Relaxed structures: Fm-3m NaBr(100) on P63/mmc LiO(10-12)

5 cells of NaBr(100) on 3 of LiO(10-12), with [031] along [10-1-1]; the film is strained by −0.1% and −0.4% in the plane and +0.3% along its normal. The learned potential PET-MAD placed the film on the substrate, for up to three pairs of terminations. DFT then relaxed up to 6 Å on each side of the interface, with the rest of the substrate held and the rest of the film rigid, and the same atoms of each slab alone.

The interface (35 Br, 96 Li, 35 Na and 96 O atoms), relaxed in r2SCAN+rVV10:
262
Lattice="0 9.2752 0 -9.3014 0 0 0 0 50.4" pbc="T T F"
O -9.299 1.157 6.754
O -6.198 1.157 6.754
O -3.098 1.157 6.754
Li -7.743 5.266 6.979
Li -4.643 5.266 6.979
Li -1.542 5.266 6.979
O -9.292 6.235 7.242
O -6.191 6.235 7.242
O -3.091 6.235 7.242
Li -7.757 7.879 7.401
Li -4.657 7.879 7.401
Li -1.556 7.879 7.401
O -6.203 9.116 7.514
O -3.103 9.116 7.514
O -0.003 9.116 7.514
Li -7.75 0.949 7.633
Li -4.65 0.949 7.633
Li -1.549 0.949 7.633
Li -9.297 2.794 7.673
Li -6.197 2.794 7.673
Li -3.096 2.794 7.673
O -9.295 4.901 8.012
O -6.194 4.901 8.012
O -3.094 4.901 8.012
O -7.747 2.675 8.838
O -4.646 2.675 8.838
O -1.546 2.675 8.838
Li -9.299 6.639 9.148
Li -6.198 6.639 9.148
Li -3.098 6.639 9.148
O -7.749 7.758 9.488
O -4.648 7.758 9.488
O -1.548 7.758 9.488
Li -6.206 9.221 9.521
Li -3.105 9.221 9.521
Li -0.005 9.221 9.521
Li -7.755 4.547 9.611
Li -4.654 4.547 9.611
Li -1.554 4.547 9.611
O -7.751 1.393 9.656
O -4.651 1.393 9.656
O -1.55 1.393 9.656
Li -6.201 2.482 10.006
Li -3.1 2.482 10.006
Li 0 2.482 10.006
O -7.749 6.489 10.335
O -4.649 6.489 10.335
O -1.548 6.489 10.335
O -9.3 4.193 10.952
O -6.199 4.193 10.952
O -3.099 4.193 10.952
Li -7.751 8.199 11.378
Li -4.651 8.199 11.378
Li -1.55 8.199 11.378
O -6.201 0.07 11.662
O -3.1 0.07 11.662
O 0 0.07 11.662
Li -7.751 1.502 11.743
Li -4.651 1.502 11.743
Li -1.55 1.502 11.743
Li -6.201 6.14 11.743
Li -3.1 6.14 11.743
Li 0 6.14 11.743
O -6.201 2.934 11.824
O -3.1 2.934 11.824
O 0 2.934 11.824
Li -7.751 4.08 12.108
Li -4.651 4.08 12.108
Li -1.55 4.08 12.108
O -6.201 8.09 12.553
O -3.1 8.09 12.553
O 0 8.09 12.553
O -7.751 5.744 13.121
O -4.651 5.744 13.121
O -1.55 5.744 13.121
Li -6.201 0.479 13.567
Li -3.1 0.479 13.567
Li 0 0.479 13.567
O -7.751 1.625 13.851
O -4.651 1.625 13.851
O -1.55 1.625 13.851
Li -6.201 3.057 13.932
Li -3.1 3.057 13.932
Li 0 3.057 13.932
Li -7.751 7.694 13.932
Li -4.651 7.694 13.932
Li -1.55 7.694 13.932
O -7.751 4.489 14.013
O -4.651 4.489 14.013
O -1.55 4.489 14.013
Li -6.201 5.635 14.297
Li -3.1 5.635 14.297
Li 0 5.635 14.297
O -7.751 0.369 14.743
O -4.651 0.369 14.743
O -1.55 0.369 14.743
O -6.201 7.299 15.311
O -3.1 7.299 15.311
O 0 7.299 15.311
Li -7.751 2.033 15.756
Li -4.651 2.033 15.756
Li -1.55 2.033 15.756
O -6.201 3.179 16.041
O -3.1 3.179 16.041
O 0 3.179 16.041
Li -7.751 4.611 16.121
Li -4.651 4.611 16.121
Li -1.55 4.611 16.121
Li -6.201 9.249 16.121
Li -3.1 9.249 16.121
Li 0 9.249 16.121
O -6.201 6.043 16.202
O -3.1 6.043 16.202
O 0 6.043 16.202
Li -7.751 7.189 16.486
Li -4.651 7.189 16.486
Li -1.55 7.189 16.486
O -6.201 1.924 16.932
O -3.1 1.924 16.932
O 0 1.924 16.932
O -7.751 8.853 17.5
O -4.651 8.853 17.5
O -1.55 8.853 17.5
Li -6.201 3.588 17.946
Li -3.1 3.588 17.946
Li 0 3.588 17.946
O -7.751 4.734 18.23
O -4.651 4.734 18.23
O -1.55 4.734 18.23
Li -7.751 1.528 18.311
Li -4.651 1.528 18.311
Li -1.55 1.528 18.311
Li -6.201 6.166 18.311
Li -3.1 6.166 18.311
Li 0 6.166 18.311
O -7.751 7.598 18.391
O -4.651 7.598 18.391
O -1.55 7.598 18.391
Li -6.201 8.744 18.675
Li -3.1 8.744 18.675
Li 0 8.744 18.675
O -7.749 3.485 19.114
O -4.649 3.479 19.102
O -1.55 3.484 19.107
O -9.292 1.152 19.701
O -6.204 1.166 19.707
O -3.117 1.184 19.692
Li -7.758 5.157 20.097
Li -4.647 5.152 20.088
Li -1.538 5.16 20.091
O -6.205 6.248 20.428
O -3.094 6.289 20.399
Li -6.185 3.098 20.509
Li -3.088 3.111 20.508
O -9.296 6.264 20.477
Li -1.53 7.722 20.55
Li -4.658 7.76 20.499
O -9.294 9.155 20.547
O -3.129 9.188 20.534
Li -0.021 3.08 20.556
Li -7.754 7.722 20.571
O -6.195 9.182 20.573
Li -1.551 1.012 20.823
Li -7.75 1.02 20.905
Li -4.67 1.071 20.912
O -3.114 5.023 21.246
O -6.162 4.979 21.278
O -0.006 4.985 21.308
O -4.672 2.756 22.009
O -1.542 2.76 21.961
O -7.803 2.656 22.056
Li -6.138 6.731 22.314
Li -3.135 6.767 22.295
Li -7.72 4.747 22.484
Li -1.622 4.82 22.494
Li -9.28 6.713 22.482
O -4.652 7.908 22.533
Li -3.127 9.232 22.536
O -1.583 1.394 22.646
Li -4.587 4.8 22.567
O -7.714 7.837 22.626
O -1.577 7.926 22.572
Li -0.008 9.12 22.604
Li -6.175 9.132 22.706
O -7.786 1.322 22.819
O -4.641 1.468 22.842
Li -3.054 2.463 23.138
Li -0.061 2.292 23.234
Li -6.249 2.385 23.189
O -7.66 6.481 23.301
O -1.608 6.59 23.287
O -4.611 6.667 23.417
Br -3.158 4.435 24.844
Na -2.69 7.47 25.025
Na -6.382 6.468 25.167
Br -7.019 3.536 25.353
Br -5.227 8.959 25.843
Na -7.97 0.479 25.926
Br -1.257 1.545 25.856
Na -4.191 2.194 26.051
Na -0.468 4.405 26.052
Br -9.141 7.153 26.126
Br -6.121 6.136 28.736
Na -1.452 1.451 28.796
Br -4.261 2.499 28.832
Na -7.059 3.438 28.847
Na -5.194 8.902 28.816
Br -7.923 0.674 28.852
Br -0.585 4.288 28.875
Na -3.362 5.284 28.938
Na -8.934 7.137 28.894
Br -2.464 8.004 28.856
Na -7.993 0.608 31.8
Br -1.482 1.535 31.8
Na -4.272 2.463 31.8
Br -7.063 3.39 31.8
Na -0.552 4.318 31.8
Br -3.342 5.245 31.8
Na -6.133 6.173 31.8
Br -8.923 7.1 31.8
Na -2.412 8.028 31.8
Br -5.202 8.955 31.8
Br -7.993 0.608 34.756
Na -1.482 1.535 34.756
Br -4.272 2.463 34.756
Na -7.063 3.39 34.756
Br -0.552 4.318 34.756
Na -3.342 5.245 34.756
Br -6.133 6.173 34.756
Na -8.923 7.1 34.756
Br -2.412 8.028 34.756
Na -5.202 8.955 34.756
Na -7.993 0.608 37.711
Br -1.482 1.535 37.711
Na -4.272 2.463 37.711
Br -7.063 3.39 37.711
Na -0.552 4.318 37.711
Br -3.342 5.245 37.711
Na -6.133 6.173 37.711
Br -8.923 7.1 37.711
Na -2.412 8.028 37.711
Br -5.202 8.955 37.711
Br -7.991 0.604 40.649
Br -4.27 2.459 40.649
Br -0.55 4.314 40.649
Br -6.13 6.169 40.649
Br -2.41 8.024 40.649
Na -1.47 1.537 40.684
Na -7.051 3.392 40.684
Na -3.331 5.247 40.684
Na -8.912 7.102 40.684
Na -5.191 8.957 40.684
Na -7.986 0.604 43.55
Na -4.266 2.459 43.55
Na -0.545 4.314 43.55
Na -6.126 6.169 43.55
Na -2.406 8.024 43.55
Br -1.477 1.529 43.683
Br -7.058 3.384 43.683
Br -3.337 5.239 43.683
Br -8.918 7.094 43.683
Br -5.198 8.949 43.683

The strained slab of Fm-3m NaBr(100) alone (35 Br and 35 Na atoms), relaxed in r2SCAN+rVV10:
70
Lattice="0 9.2752 0 -9.3014 0 0 0 0 32" pbc="T T F"
Br -1.488 1.546 7.082
Br -7.068 3.398 7.081
Br -3.34 5.252 7.072
Br -8.928 7.112 7.081
Br -5.207 8.961 7.08
Na -8 0.623 7.217
Na -4.279 2.464 7.218
Na -0.556 4.332 7.213
Na -6.133 6.179 7.22
Na -2.416 8.039 7.219
Br -8.002 0.62 10.107
Na -1.49 1.55 10.069
Br -4.283 2.474 10.108
Na -7.071 3.403 10.071
Br -0.559 4.33 10.107
Na -3.346 5.257 10.06
Br -6.14 6.183 10.108
Na -8.929 7.113 10.061
Br -2.418 8.041 10.107
Na -5.209 8.968 10.069
Na -8.005 0.623 13.046
Br -1.494 1.55 13.046
Na -4.285 2.478 13.046
Br -7.075 3.405 13.046
Na -0.564 4.333 13.046
Br -3.355 5.26 13.046
Na -6.145 6.188 13.046
Br -8.935 7.115 13.046
Na -2.424 8.043 13.046
Br -5.215 8.97 13.046
Br -8.005 0.623 16.001
Na -1.494 1.55 16.001
Br -4.285 2.478 16.001
Na -7.075 3.405 16.001
Br -0.564 4.333 16.001
Na -3.355 5.26 16.001
Br -6.145 6.188 16.001
Na -8.935 7.115 16.001
Br -2.424 8.043 16.001
Na -5.215 8.97 16.001
Na -8.005 0.623 18.956
Br -1.494 1.55 18.956
Na -4.285 2.478 18.956
Br -7.075 3.405 18.956
Na -0.564 4.333 18.956
Br -3.355 5.26 18.956
Na -6.145 6.188 18.956
Br -8.935 7.115 18.956
Na -2.424 8.043 18.956
Br -5.215 8.97 18.956
Br -8.003 0.62 21.894
Na -1.483 1.553 21.93
Br -4.282 2.475 21.894
Na -7.064 3.408 21.93
Br -0.562 4.33 21.894
Na -3.343 5.263 21.93
Br -6.143 6.185 21.894
Na -8.924 7.118 21.93
Br -2.422 8.04 21.894
Na -5.203 8.973 21.93
Na -7.999 0.62 24.795
Na -4.278 2.475 24.795
Na -0.558 4.33 24.795
Na -6.138 6.185 24.795
Na -2.418 8.04 24.795
Br -1.489 1.544 24.928
Br -7.07 3.4 24.928
Br -3.35 5.255 24.928
Br -8.931 7.11 24.928
Br -5.21 8.965 24.928

The interface (35 Br, 96 Li, 35 Na and 96 O atoms), relaxed in r2SCAN+rVV10:
262
Lattice="0 9.2752 0 -9.3014 0 0 0 0 51.2" pbc="T T F"
O -7.748 4.568 6.636
O -4.647 4.568 6.636
O -1.547 4.568 6.636
Li -6.262 2.396 6.847
Li -3.161 2.396 6.847
Li -0.061 2.396 6.847
Li -6.2 5.44 6.851
Li -3.1 5.44 6.851
Li 0.001 5.44 6.851
O -7.8 3.331 7.505
O -4.699 3.331 7.505
O -1.599 3.331 7.505
O -9.287 1.087 8.178
O -6.186 1.087 8.178
O -3.086 1.087 8.178
Li -7.752 4.984 8.557
Li -4.652 4.984 8.557
Li -1.551 4.984 8.557
O -9.298 6.206 8.719
O -6.198 6.206 8.719
O -3.097 6.206 8.719
Li -7.762 7.777 8.924
Li -4.662 7.777 8.924
Li -1.562 7.777 8.924
O -6.206 9.04 8.892
O -3.105 9.04 8.892
O -0.005 9.04 8.892
Li -9.295 2.962 9.045
Li -6.195 2.962 9.045
Li -3.094 2.962 9.045
Li -7.743 0.962 9.147
Li -4.642 0.962 9.147
Li -1.542 0.962 9.147
O -6.205 4.991 9.659
O -3.104 4.991 9.659
O -0.004 4.991 9.659
O -7.746 2.649 10.295
O -4.645 2.649 10.295
O -1.545 2.649 10.295
Li -6.202 6.637 10.669
Li -3.101 6.637 10.669
Li -0.001 6.637 10.669
O -7.75 7.772 10.957
O -4.65 7.772 10.957
O -1.55 7.772 10.957
Li -6.205 9.22 10.996
Li -3.104 9.22 10.996
Li -0.004 9.22 10.996
O -7.75 1.369 11.12
O -4.649 1.369 11.12
O -1.549 1.369 11.12
Li -7.755 4.575 11.097
Li -4.655 4.575 11.097
Li -1.554 4.575 11.097
Li -9.3 2.489 11.448
Li -6.199 2.489 11.448
Li -3.099 2.489 11.448
O -7.751 6.535 11.848
O -4.651 6.535 11.848
O -1.55 6.535 11.848
O -6.201 4.189 12.416
O -3.1 4.189 12.416
O 0 4.189 12.416
Li -7.751 8.199 12.862
Li -4.651 8.199 12.862
Li -1.55 8.199 12.862
O -6.201 0.07 13.146
O -3.1 0.07 13.146
O 0 0.07 13.146
Li -7.751 1.502 13.227
Li -4.651 1.502 13.227
Li -1.55 1.502 13.227
Li -6.201 6.14 13.227
Li -3.1 6.14 13.227
Li 0 6.14 13.227
O -6.201 2.934 13.308
O -3.1 2.934 13.308
O 0 2.934 13.308
Li -7.751 4.08 13.592
Li -4.651 4.08 13.592
Li -1.55 4.08 13.592
O -6.201 8.09 14.038
O -3.1 8.09 14.038
O 0 8.09 14.038
O -7.751 5.744 14.606
O -4.651 5.744 14.606
O -1.55 5.744 14.606
Li -6.201 0.479 15.051
Li -3.1 0.479 15.051
Li 0 0.479 15.051
O -7.751 1.625 15.335
O -4.651 1.625 15.335
O -1.55 1.625 15.335
Li -6.201 3.057 15.416
Li -3.1 3.057 15.416
Li 0 3.057 15.416
Li -7.751 7.694 15.416
Li -4.651 7.694 15.416
Li -1.55 7.694 15.416
O -7.751 4.489 15.497
O -4.651 4.489 15.497
O -1.55 4.489 15.497
Li -6.201 5.635 15.781
Li -3.1 5.635 15.781
Li 0 5.635 15.781
O -7.751 0.369 16.227
O -4.651 0.369 16.227
O -1.55 0.369 16.227
O -6.201 7.299 16.795
O -3.1 7.299 16.795
O 0 7.299 16.795
Li -7.751 2.033 17.241
Li -4.651 2.033 17.241
Li -1.55 2.033 17.241
O -6.201 3.179 17.525
O -3.1 3.179 17.525
O 0 3.179 17.525
Li -7.751 4.611 17.605
Li -4.651 4.611 17.605
Li -1.55 4.611 17.605
Li -6.201 9.249 17.605
Li -3.1 9.249 17.605
Li 0 9.249 17.605
O -6.201 6.043 17.686
O -3.1 6.043 17.686
O 0 6.043 17.686
Li -7.751 7.189 17.97
Li -4.651 7.189 17.97
Li -1.55 7.189 17.97
O -6.201 1.924 18.416
O -3.1 1.924 18.416
O 0 1.924 18.416
O -7.751 8.853 18.984
O -4.651 8.853 18.984
O -1.55 8.853 18.984
Li -6.19 3.584 19.427
Li -3.101 3.578 19.43
Li -0.013 3.585 19.423
O -7.758 4.729 19.689
O -4.645 4.734 19.721
O -1.553 4.724 19.728
Li -7.728 1.551 19.781
Li -6.193 6.174 19.764
Li -3.106 6.182 19.756
Li -0.007 6.19 19.765
O -7.762 7.593 19.842
O -4.639 7.586 19.843
Li -4.651 1.532 19.87
Li -1.568 1.529 19.872
O -1.555 7.595 19.851
Li -6.189 8.742 20.118
Li -3.107 8.769 20.161
Li -0.012 8.757 20.169
O -7.749 3.482 20.573
O -4.647 3.501 20.625
O -1.56 3.489 20.633
O -6.183 1.118 21.207
O -3.102 1.145 21.261
O -0.041 1.088 21.289
Li -7.75 5.177 21.533
Li -4.648 5.211 21.578
Li -1.563 5.218 21.563
Li -7.713 7.649 21.84
O -6.199 6.339 21.9
O -0.004 6.388 21.912
Li -4.651 7.688 21.922
Li -1.589 7.713 21.878
Li -9.239 3.104 21.986
Li -6.208 3.114 22.027
Li -3.158 3.1 22.009
O -3.106 6.32 21.971
O -6.187 9.065 21.97
O -3.086 9.11 22.049
O -0.042 9.065 22.107
Li -7.723 0.838 22.277
Li -4.667 0.86 22.527
Li -1.596 1.017 22.568
O 0.001 5.111 22.72
O -6.22 5.097 22.762
O -3.107 5.091 22.864
O -7.704 3.021 23.429
O -4.694 2.796 23.542
O -1.508 2.807 23.528
Li -1.496 4.734 23.831
Li -7.786 4.939 23.841
O -7.881 1.609 23.906
Li -4.711 4.806 23.916
O -4.674 1.472 24.297
Li -6.309 2.224 24.511
Li -9.173 2.719 24.538
O -1.441 1.725 24.602
Li -3.137 2.391 24.569
Na -9.212 9.227 24.631
Br -5.563 6.79 25.892
Br -0.169 4.957 26.156
Na -4.761 0.413 26.349
Br -3.829 3.464 26.84
Na -2.891 6.163 26.847
Br -1.96 8.782 26.77
Br -7.472 1.669 26.953
Na -1.173 2.23 26.957
Na -6.654 4.422 27.046
Br -4.715 0.573 29.691
Br -2.932 6.151 29.748
Na -1.916 8.927 29.701
Na -7.521 1.476 29.774
Br -1.026 2.498 29.796
Na -3.846 3.349 29.768
Br -6.632 4.378 29.831
Na -0.129 5.291 29.774
Na -5.718 7.16 29.781
Br -8.467 7.993 29.781
Na -4.756 0.607 32.721
Br -7.546 1.535 32.721
Na -1.035 2.462 32.721
Br -3.825 3.39 32.721
Na -6.616 4.317 32.721
Br -0.105 5.245 32.721
Na -2.895 6.172 32.721
Br -5.686 7.1 32.721
Na -8.476 8.027 32.721
Br -1.965 8.955 32.721
Br -4.756 0.607 35.676
Na -7.546 1.535 35.676
Br -1.035 2.462 35.676
Na -3.825 3.39 35.676
Br -6.616 4.317 35.676
Na -0.105 5.245 35.676
Br -2.895 6.172 35.676
Na -5.686 7.1 35.676
Br -8.476 8.027 35.676
Na -1.965 8.955 35.676
Na -4.756 0.607 38.632
Br -7.546 1.535 38.632
Na -1.035 2.462 38.632
Br -3.825 3.39 38.632
Na -6.616 4.317 38.632
Br -0.105 5.245 38.632
Na -2.895 6.172 38.632
Br -5.686 7.1 38.632
Na -8.476 8.027 38.632
Br -1.965 8.955 38.632
Br -4.753 0.604 41.57
Na -7.535 1.537 41.605
Br -1.033 2.459 41.57
Na -3.814 3.392 41.605
Br -6.614 4.314 41.57
Na -0.093 5.247 41.605
Br -2.893 6.169 41.57
Na -5.674 7.102 41.605
Br -8.474 8.024 41.57
Na -1.954 8.957 41.605
Na -4.749 0.604 44.471
Na -1.028 2.459 44.471
Na -6.609 4.314 44.471
Na -2.889 6.169 44.471
Na -8.47 8.024 44.471
Br -7.541 1.529 44.604
Br -3.821 3.384 44.604
Br -0.1 5.239 44.604
Br -5.681 7.094 44.604
Br -1.96 8.949 44.604
